Orthorhombic Ti3CuB4 from first principles

This crystal was built from Ti3ZnB4 (Pmmm; itself a constructed crystal) by replacing Zn by Cu.

How was it computed?
r2SCAN: meta-GGA DFT (our DFT code), gave the structure
PBEsol: plane-wave DFT (our DFT code), relaxed for itself

Computing times, on virtual CPUs of a shared AMD EPYC server
Method | k-points | One run
r2SCAN (our DFT code) | 13×12×5 | 57 s on 1 CPU
PBEsol (our DFT code) | 13×12×5 | 31 s on 1 CPU
r2SCAN-L (VASP) | 13×12×5 | not given
r2SCAN+rVV10 (VASP) | 13×12×5 | not given
HSE06 (our DFT code) | 11×10×4 | 59 s on 4 CPUs
One run is the wall time to compute the 8-atom cell from scratch, at fixed geometry with those k-points, plus any analysis of its bands, orbitals and charges, which differs between methods.

The resistivity is only the part that phonons cause in a perfect, ordered crystal, by the Boltzmann equation with harmonic phonons and no thermal expansion. In tests, half of 74 compounds measured 1.1 to 2 times r2SCAN's value, or 1.2 to 2.1 times PBEsol's, in part from their defects. A quarter measured more, carbides often several times as much, and a few about a third less than was computed. The mean over directions is the inverse of the mean conductivity, and is near a polycrystal's value.

Where are the atoms?
data_Ti3CuB4
_symmetry_space_group_name_H-M 'Pmmm'
_symmetry_Int_Tables_number 47
_cell_length_a 3.013
_cell_length_b 3.277
_cell_length_c 8.026
_cell_angle_alpha 90
_cell_angle_beta 90
_cell_angle_gamma 90
loop_
_atom_site_label
_atom_site_fract_x
_atom_site_fract_y
_atom_site_fract_z
B1 0 0.5 0.2219
B2 0.5 0.5 0.1099
Ti1 0 0 0
Ti2 0.5 0 0.3119
Cu1 0 0.5 0.5

What does the calculation predict?
Property | r2SCAN | PBEsol
Formation energy (eV/atom) | −0.861 | −0.867
Volume per atom (Å³) | 9.91 | 9.74
Resistivity from phonons at 300 K (mean over directions), in μΩ cm | 24.9 | 22.4
Bulk modulus (GPa) | n/a | 220

It has no band gap in r2SCAN, and the states at the Fermi level are mainly Ti d. It has none in HSE06 either.

What is known of its stability?
At 0 K, r2SCAN finds no imaginary vibration in a supercell of 256 atoms.